Relaxed structures: Fm-3m NiSi2(111) on I4/mcm CoSn2(100)

6 cells of NiSi2(111) on 2 of CoSn2(100), with [1-21] along [010]; the film is strained by −4.5% and −5.0% in the plane and +4.3% along its normal. The learned potential PET-MAD placed the film on the substrate, for up to three pairs of terminations. DFT then relaxed up to 6 Å on each side of the interface, with the rest of the substrate held and the rest of the film rigid, and the same atoms of each slab alone.

The interface (16 Co, 24 Ni, 48 Si and 32 Sn atoms), relaxed in r2SCAN+rVV10:
120
Lattice="0 6.2898 0 -10.8314 0 0 0 0 38.4" pbc="T T F"
Sn -5.418 1.487 6.975
Sn -0.002 1.487 6.975
Sn -8.124 4.789 6.985
Sn -2.709 4.789 6.985
Co -9.484 3.14 8.349
Co -6.772 3.138 8.35
Co -4.069 3.14 8.349
Co -1.356 3.138 8.35
Sn -8.126 1.003 8.862
Sn -2.71 1.003 8.862
Sn -5.42 5.281 8.863
Sn -0.004 5.281 8.863
Sn -5.418 2.022 10.218
Sn -0.002 2.022 10.218
Sn -8.126 4.265 10.213
Sn -2.711 4.265 10.213
Co -9.477 0 11.207
Co -4.061 0 11.207
Co -6.77 6.287 11.206
Co -1.354 6.287 11.206
Sn -8.123 2.096 12.235
Sn -2.708 2.096 12.235
Sn -5.416 4.194 12.235
Sn 0 4.194 12.235
Sn -5.416 1.049 13.283
Sn 0 1.049 13.283
Sn -8.123 5.241 13.283
Sn -2.708 5.241 13.283
Co -9.465 3.129 14.402
Co -1.367 3.128 14.402
Co -6.763 3.167 14.386
Co -4.069 3.168 14.386
Sn -8.103 1.043 15.312
Sn -2.729 1.043 15.312
Sn 0 5.192 15.347
Sn -5.416 5.272 15.347
Sn 0 1.955 16.458
Sn -5.416 2.184 16.456
Sn -8.07 4.219 16.529
Sn -2.762 4.219 16.529
Co -6.716 0.1 17.355
Co -4.116 0.1 17.354
Co -9.427 6.199 17.407
Co -1.404 6.199 17.407
Sn -8.305 1.879 18.366
Sn -2.526 1.879 18.366
Sn 0 4.434 18.452
Sn -5.415 4.442 18.657
Si -5.416 0.811 19.067
Si -8.962 5.893 19.937
Si -1.867 5.893 19.938
Si -10.83 2.715 20.357
Si -7.118 2.809 20.388
Si -3.711 2.809 20.388
Ni -9.008 1.684 21.07
Ni -1.82 1.684 21.07
Ni -10.83 4.879 21.1
Ni -7.181 4.892 21.054
Ni -3.648 4.892 21.055
Ni -5.414 1.647 21.178
Si -9.002 3.824 21.844
Si -1.827 3.824 21.844
Si -10.83 0.63 21.861
Si -7.226 0.63 21.932
Si -3.603 0.63 21.932
Si -5.415 3.814 21.965
Si -9.024 1.687 23.359
Si -5.414 1.671 23.431
Si -1.804 1.687 23.359
Si -10.83 4.849 23.368
Si -7.213 4.862 23.364
Si -3.616 4.862 23.364
Ni -9.016 3.781 24.237
Ni -1.812 3.781 24.237
Ni -10.83 0.643 24.266
Ni -7.232 0.639 24.305
Ni -3.596 0.639 24.305
Ni -5.414 3.784 24.284
Si -10.83 2.734 25.097
Si -7.225 2.731 25.118
Si -3.603 2.731 25.118
Si -9.036 5.868 25.114
Si -5.414 5.876 25.122
Si -1.793 5.868 25.114
Si -10.83 0.636 26.6
Si -7.22 0.636 26.6
Si -3.609 0.636 26.6
Si -9.025 3.781 26.6
Si -5.414 3.781 26.6
Si -1.804 3.781 26.6
Ni -7.221 2.729 27.451
Ni -3.61 2.729 27.451
Ni 0 2.729 27.451
Ni -9.026 5.874 27.451
Ni -5.416 5.874 27.451
Ni -1.805 5.874 27.451
Si -9.026 1.676 28.334
Si -5.415 1.676 28.334
Si -1.805 1.676 28.334
Si -7.221 4.821 28.334
Si -3.61 4.821 28.334
Si 0 4.821 28.334
Si -10.83 2.733 29.829
Si -7.219 2.733 29.829
Si -3.609 2.733 29.829
Si -9.024 5.878 29.829
Si -5.414 5.878 29.829
Si -1.803 5.878 29.829
Ni -9.025 1.68 30.644
Ni -5.414 1.68 30.644
Ni -1.804 1.68 30.644
Ni -10.83 4.825 30.644
Ni -7.22 4.825 30.644
Ni -3.609 4.825 30.644
Si -10.83 0.628 31.48
Si -7.219 0.628 31.48
Si -3.609 0.628 31.48
Si -9.024 3.773 31.48
Si -5.414 3.773 31.48
Si -1.803 3.773 31.48

The strained slab of Fm-3m NiSi2(111) alone (24 Ni and 48 Si atoms), relaxed in r2SCAN+rVV10:
72
Lattice="0 6.2898 0 -10.8314 0 0 0 0 25.6" pbc="T T F"
Si -10.825 2.715 7.222
Si -7.215 2.715 7.222
Si -3.604 2.715 7.222
Si -9.02 5.86 7.222
Si -5.41 5.86 7.222
Si -1.799 5.86 7.222
Ni -9.02 1.658 8.039
Ni -5.41 1.658 8.039
Ni -1.799 1.658 8.039
Ni -10.825 4.803 8.039
Ni -7.215 4.803 8.039
Ni -3.604 4.803 8.039
Si -10.825 0.603 8.823
Si -7.215 0.603 8.823
Si -3.604 0.603 8.823
Si -9.02 3.748 8.823
Si -5.41 3.748 8.823
Si -1.799 3.748 8.823
Si -9.02 1.659 10.323
Si -5.409 1.659 10.323
Si -1.799 1.659 10.323
Si -10.825 4.804 10.323
Si -7.214 4.804 10.323
Si -3.604 4.804 10.323
Ni -10.825 0.605 11.201
Ni -7.214 0.605 11.201
Ni -3.604 0.605 11.201
Ni -9.02 3.749 11.201
Ni -5.409 3.749 11.201
Ni -1.799 3.749 11.201
Si -10.825 2.696 12.049
Si -7.214 2.696 12.049
Si -3.604 2.696 12.049
Si -9.02 5.841 12.049
Si -5.409 5.841 12.049
Si -1.798 5.841 12.049
Si -10.824 0.609 13.535
Si -7.214 0.609 13.535
Si -3.603 0.609 13.535
Si -9.019 3.754 13.535
Si -5.409 3.754 13.535
Si -1.798 3.754 13.535
Ni -10.826 2.701 14.385
Ni -7.215 2.701 14.385
Ni -3.605 2.701 14.385
Ni -9.02 5.846 14.385
Ni -5.41 5.846 14.385
Ni -1.799 5.846 14.385
Si -9.02 1.649 15.268
Si -5.41 1.649 15.268
Si -1.799 1.649 15.268
Si -10.825 4.793 15.268
Si -7.215 4.793 15.268
Si -3.604 4.793 15.268
Si -10.824 2.706 16.763
Si -7.213 2.706 16.763
Si -3.603 2.706 16.763
Si -9.019 5.851 16.763
Si -5.408 5.851 16.763
Si -1.798 5.851 16.763
Ni -9.019 1.653 17.578
Ni -5.409 1.653 17.578
Ni -1.798 1.653 17.578
Ni -10.824 4.798 17.578
Ni -7.214 4.798 17.578
Ni -3.603 4.798 17.578
Si -10.824 0.6 18.415
Si -7.213 0.6 18.415
Si -3.603 0.6 18.415
Si -9.019 3.745 18.415
Si -5.408 3.745 18.415
Si -1.798 3.745 18.415
